Relaxed structures: Fm-3m TiN(100) on Fd-3m LaMg2(110)

6 cells of TiN(100) on 1 of LaMg2(110), with [011] along [1-10]; the film is strained by +3.5% and −2.5% in the plane and +0.0% along its normal. The learned potential PET-MAD placed the film on the substrate, for up to three pairs of terminations. DFT then relaxed up to 6 Å on each side of the interface, with the rest of the substrate held and the rest of the film rigid, and the same atoms of each slab alone.

The interface (8 La, 16 Mg, 36 N and 36 Ti atoms), relaxed in r2SCAN+rVV10:
96
Lattice="6.1934 0 0 0 8.7588 0 0 0 35.84" pbc="T T F"
Mg 1.547 5.476 6.58
Mg 4.639 5.47 6.578
La 3.1 2.269 6.683
La 6.189 8.668 6.687
Mg 0.001 3.209 7.905
Mg 3.098 7.732 7.91
La 3.093 4.299 9.426
La 6.19 6.649 9.421
Mg 1.549 1.097 9.543
Mg 4.648 1.092 9.544
Mg 0 3.285 11.012
Mg 3.097 7.664 11.012
La 0.001 0.089 12.577
La 3.097 2.11 12.571
Mg 1.547 5.479 12.563
Mg 4.645 5.479 12.563
Mg 0 3.255 13.989
Mg 3.097 7.708 13.988
Mg 1.548 1.109 15.765
Mg 4.644 1.109 15.764
La 3.096 4.181 15.796
La 6.192 6.798 15.794
Mg 6.193 3.715 16.738
Mg 3.096 7.268 16.738
N 3.096 4.033 18.614
N 6.192 6.953 18.613
N 3.096 1.103 18.748
N 6.192 1.126 18.747
Ti 1.598 2.529 18.812
Ti 4.594 2.53 18.812
N 6.192 4.011 18.773
Ti 1.547 5.493 18.753
Ti 4.644 5.493 18.753
N 3.096 6.976 18.773
Ti 1.497 8.457 18.812
Ti 4.694 8.457 18.812
N 1.553 2.576 20.828
N 4.638 2.576 20.828
Ti 3.095 4.043 20.825
Ti 6.192 4.039 20.82
N 1.547 5.494 20.799
N 4.644 5.494 20.799
Ti 3.096 6.949 20.82
Ti 6.192 6.944 20.825
N 1.542 8.411 20.827
N 4.65 8.412 20.828
Ti 3.095 1.104 20.868
Ti 6.193 1.123 20.868
Ti 1.548 2.576 22.925
Ti 4.644 2.576 22.925
N 3.096 4.037 22.947
Ti 1.548 5.493 22.924
Ti 4.644 5.494 22.924
N 6.193 6.951 22.948
Ti 1.547 8.411 22.925
Ti 4.645 8.411 22.925
N -0.001 1.115 22.97
N 3.096 1.113 22.97
N 6.193 4.035 22.954
N 3.096 6.953 22.954
N 1.549 2.574 25.032
N 4.646 2.574 25.032
N 1.549 5.493 25.032
N 4.646 5.493 25.032
N 1.549 8.413 25.032
N 4.646 8.413 25.032
Ti 3.095 1.115 25.059
Ti 6.192 1.115 25.059
Ti 3.095 4.034 25.059
Ti 6.192 4.034 25.059
Ti 3.095 6.954 25.059
Ti 6.192 6.954 25.059
Ti 1.548 2.573 27.137
Ti 4.644 2.573 27.137
Ti 1.548 5.493 27.137
Ti 4.644 5.493 27.137
Ti 1.548 8.412 27.137
Ti 4.644 8.412 27.137
N 0.001 1.113 27.156
N 3.098 1.113 27.156
N 0.001 4.033 27.156
N 3.098 4.033 27.156
N 0.001 6.953 27.156
N 3.098 6.953 27.156
Ti 0.001 1.113 29.131
Ti 3.098 1.113 29.131
Ti 0.001 4.032 29.131
Ti 3.098 4.032 29.131
Ti 0.001 6.952 29.131
Ti 3.098 6.952 29.131
N 1.552 2.574 29.305
N 4.648 2.574 29.305
N 1.552 5.494 29.305
N 4.648 5.494 29.305
N 1.552 8.414 29.305
N 4.648 8.414 29.305

The strained slab of Fm-3m TiN(100) alone (36 N and 36 Ti atoms), relaxed in r2SCAN+rVV10:
72
Lattice="6.1934 0 0 0 8.7588 0 0 0 24" pbc="T T F"
N 3.095 1.115 6.693
N 6.192 1.115 6.693
N 3.095 4.034 6.693
N 6.192 4.034 6.693
N 3.095 6.954 6.693
N 6.192 6.954 6.693
Ti 1.546 2.574 6.858
Ti 4.643 2.575 6.858
Ti 1.547 5.494 6.858
Ti 4.644 5.494 6.858
Ti 1.547 8.413 6.858
Ti 4.644 8.414 6.858
N 1.547 2.575 8.829
N 4.644 2.575 8.829
N 1.547 5.494 8.829
N 4.644 5.494 8.829
N 1.547 8.414 8.829
N 4.644 8.414 8.829
Ti 3.095 1.115 8.868
Ti 6.192 1.115 8.868
Ti 3.095 4.035 8.868
Ti 6.192 4.035 8.868
Ti 3.096 6.954 8.868
Ti 6.192 6.954 8.868
Ti 1.548 2.575 10.919
Ti 4.644 2.575 10.919
Ti 1.548 5.494 10.919
Ti 4.644 5.494 10.919
Ti 1.547 8.414 10.919
Ti 4.644 8.414 10.919
N 3.096 1.115 10.973
N 6.193 1.115 10.973
N -0.001 4.034 10.973
N 3.096 4.034 10.973
N 3.096 6.954 10.973
N 6.193 6.954 10.973
N 1.549 2.575 13.042
N 4.645 2.575 13.042
N 1.549 5.494 13.042
N 4.645 5.494 13.042
N 1.549 8.414 13.042
N 4.645 8.414 13.042
Ti 3.094 1.116 13.069
Ti 6.191 1.116 13.069
Ti 3.094 4.035 13.069
Ti 6.191 4.035 13.069
Ti 3.094 6.955 13.069
Ti 6.191 6.955 13.069
Ti 1.547 2.574 15.147
Ti 4.644 2.574 15.147
Ti 1.547 5.494 15.147
Ti 4.644 5.494 15.147
Ti 1.547 8.413 15.147
Ti 4.644 8.413 15.147
N 0.001 1.114 15.166
N 3.097 1.114 15.166
N 0.001 4.034 15.166
N 3.097 4.034 15.166
N 0.001 6.954 15.166
N 3.097 6.954 15.166
Ti 0.001 1.114 17.141
Ti 3.097 1.114 17.141
Ti 0.001 4.033 17.141
Ti 3.097 4.033 17.141
Ti 0.001 6.953 17.141
Ti 3.097 6.953 17.141
N 1.551 2.575 17.315
N 4.648 2.575 17.315
N 1.551 5.495 17.315
N 4.648 5.495 17.315
N 1.551 8.415 17.315
N 4.648 8.415 17.315

The interface (8 La, 16 Mg, 36 N and 36 Ti atoms), relaxed in r2SCAN+rVV10:
96
Lattice="6.1934 0 0 0 8.7588 0 0 0 38.4" pbc="T T F"
Mg 6.19 3.425 7.445
Mg 3.099 7.51 7.441
Mg 1.542 1.086 8.89
Mg 4.64 1.092 8.895
La 3.087 4.386 8.924
La 0.006 6.554 8.923
Mg 0 3.299 10.441
Mg 3.097 7.641 10.437
La 3.098 2.196 11.947
Mg 1.55 5.472 11.971
Mg 4.645 5.475 11.971
La 6.188 8.752 11.952
Mg 0.008 3.295 13.515
Mg 3.103 7.664 13.512
Mg 1.503 1.088 14.974
Mg 4.598 1.119 14.974
La 3.134 4.491 15.089
La 0.036 6.476 15.084
Mg 6.173 3.29 16.582
Mg 3.079 7.684 16.58
La 2.811 2.259 17.932
La 5.915 8.718 17.929
Mg 1.83 5.523 18.181
Mg 4.927 5.461 18.18
N 2.145 2.566 20.377
N 5.197 2.565 20.403
N 2.087 5.511 20.363
N 5.183 5.485 20.363
N 2.1 8.432 20.4
N 5.241 8.43 20.376
Ti 0.518 3.983 20.505
Ti 3.672 4.057 20.539
Ti 0.576 6.938 20.539
Ti 3.614 7.014 20.503
Ti 3.701 1.084 20.602
Ti 0.602 1.154 20.601
Ti 2.131 2.592 22.55
N 0.566 4.041 22.517
N 3.659 4.044 22.54
Ti 2.105 5.494 22.535
Ti 5.201 5.504 22.535
N 0.562 6.953 22.539
N 3.662 6.957 22.516
Ti 5.229 8.405 22.549
N 0.572 1.122 22.57
N 3.669 1.117 22.571
Ti 5.205 2.584 22.581
Ti 2.108 8.414 22.581
Ti 0.571 1.118 24.642
Ti 3.668 1.12 24.642
Ti 0.566 4.034 24.627
Ti 3.663 4.045 24.634
Ti 0.567 6.952 24.634
Ti 3.663 6.963 24.627
N 2.119 2.581 24.671
N 5.215 2.582 24.679
N 2.114 5.499 24.658
N 5.211 5.499 24.658
N 2.118 8.416 24.679
N 5.216 8.416 24.671
N 0.57 1.119 26.745
N 3.666 1.119 26.745
N 0.57 4.039 26.745
N 3.666 4.039 26.745
N 0.57 6.958 26.745
N 3.666 6.958 26.745
Ti 2.115 2.58 26.772
Ti 5.212 2.58 26.772
Ti 2.115 5.499 26.772
Ti 5.212 5.499 26.772
Ti 2.115 8.419 26.772
Ti 5.212 8.419 26.772
Ti 0.568 1.119 28.85
Ti 3.665 1.119 28.85
Ti 0.568 4.038 28.85
Ti 3.665 4.038 28.85
Ti 0.568 6.958 28.85
Ti 3.665 6.958 28.85
N 2.118 2.578 28.869
N 5.215 2.578 28.869
N 2.118 5.498 28.869
N 5.215 5.498 28.869
N 2.118 8.418 28.869
N 5.215 8.418 28.869
Ti 2.118 2.578 30.844
Ti 5.215 2.578 30.844
Ti 2.118 5.497 30.844
Ti 5.215 5.497 30.844
Ti 2.118 8.417 30.844
Ti 5.215 8.417 30.844
N 0.572 1.12 31.018
N 3.668 1.12 31.018
N 0.572 4.039 31.018
N 3.668 4.039 31.018
N 0.572 6.959 31.018
N 3.668 6.959 31.018

The interface (8 La, 16 Mg, 36 N and 36 Ti atoms), relaxed in r2SCAN+rVV10:
96
Lattice="6.1934 0 0 0 8.7588 0 0 0 38.4" pbc="T T F"
Mg 6.191 3.549 7.176
Mg 1.536 1.199 8.615
Mg 4.644 1.201 8.617
La 3.091 4.404 8.638
La 0.004 6.64 8.726
Mg 3.097 7.663 10.012
Mg 6.192 3.361 10.146
La 6.19 8.706 11.548
La 3.092 2.219 11.637
Mg 1.558 5.491 11.659
Mg 4.638 5.498 11.659
Mg 0 3.285 13.163
Mg 3.097 7.664 13.163
Mg 1.53 1.132 14.747
Mg 4.657 1.133 14.745
La 6.193 6.56 14.657
La 3.096 4.42 14.752
Mg 3.095 7.652 16.054
Mg 6.189 3.32 16.329
Mg 1.531 5.526 17.787
Mg 4.654 5.525 17.79
La 3.087 2.349 17.927
La 6.179 8.702 17.967
Mg 3.081 8.023 18.75
N 3.079 2.349 20.547
N 6.176 2.335 20.639
N 6.176 8.199 20.602
N 6.175 5.246 20.667
N 3.079 5.267 20.693
Ti 1.523 0.903 20.777
Ti 4.636 0.902 20.777
Ti 1.49 3.814 20.756
Ti 4.668 3.814 20.757
Ti 1.497 6.68 20.77
Ti 4.66 6.68 20.771
N 3.079 8.161 20.771
N 1.531 0.884 22.781
N 4.627 0.885 22.781
Ti 3.079 2.349 22.776
Ti 6.176 2.335 22.817
N 1.532 3.8 22.763
N 4.626 3.801 22.763
Ti 3.078 5.257 22.798
Ti 6.176 5.263 22.824
N 1.527 6.718 22.788
N 4.63 6.717 22.789
Ti 3.079 8.177 22.798
Ti 6.175 8.184 22.788
Ti 1.532 0.884 24.882
Ti 4.627 0.884 24.882
N 3.079 2.342 24.907
N 6.176 2.343 24.917
Ti 1.532 3.8 24.874
Ti 4.626 3.8 24.874
N 3.079 5.261 24.918
N 6.176 5.26 24.922
Ti 1.529 6.719 24.887
Ti 4.629 6.719 24.887
N 3.079 8.181 24.922
N 6.176 8.181 24.91
N 1.532 0.881 26.99
N 4.629 0.881 26.99
Ti 3.078 2.342 27.017
Ti 6.175 2.342 27.017
N 1.532 3.801 26.99
N 4.629 3.801 26.99
Ti 3.078 5.261 27.017
Ti 6.175 5.261 27.017
N 1.532 6.72 26.99
N 4.629 6.72 26.99
Ti 3.078 8.181 27.017
Ti 6.175 8.181 27.017
Ti 1.531 0.881 29.095
Ti 4.627 0.881 29.095
N 3.081 2.341 29.114
N 6.178 2.341 29.114
Ti 1.531 3.8 29.095
Ti 4.627 3.8 29.095
N 3.081 5.26 29.114
N 6.178 5.26 29.114
Ti 1.531 6.72 29.095
Ti 4.627 6.72 29.095
N 3.081 8.18 29.114
N 6.178 8.18 29.114
Ti 3.081 2.34 31.089
Ti 6.178 2.34 31.089
Ti 3.081 5.26 31.089
Ti 6.178 5.26 31.089
Ti 3.081 8.179 31.089
Ti 6.178 8.179 31.089
N 1.535 0.882 31.263
N 4.631 0.882 31.263
N 1.535 3.801 31.263
N 4.631 3.801 31.263
N 1.535 6.721 31.263
N 4.631 6.721 31.263
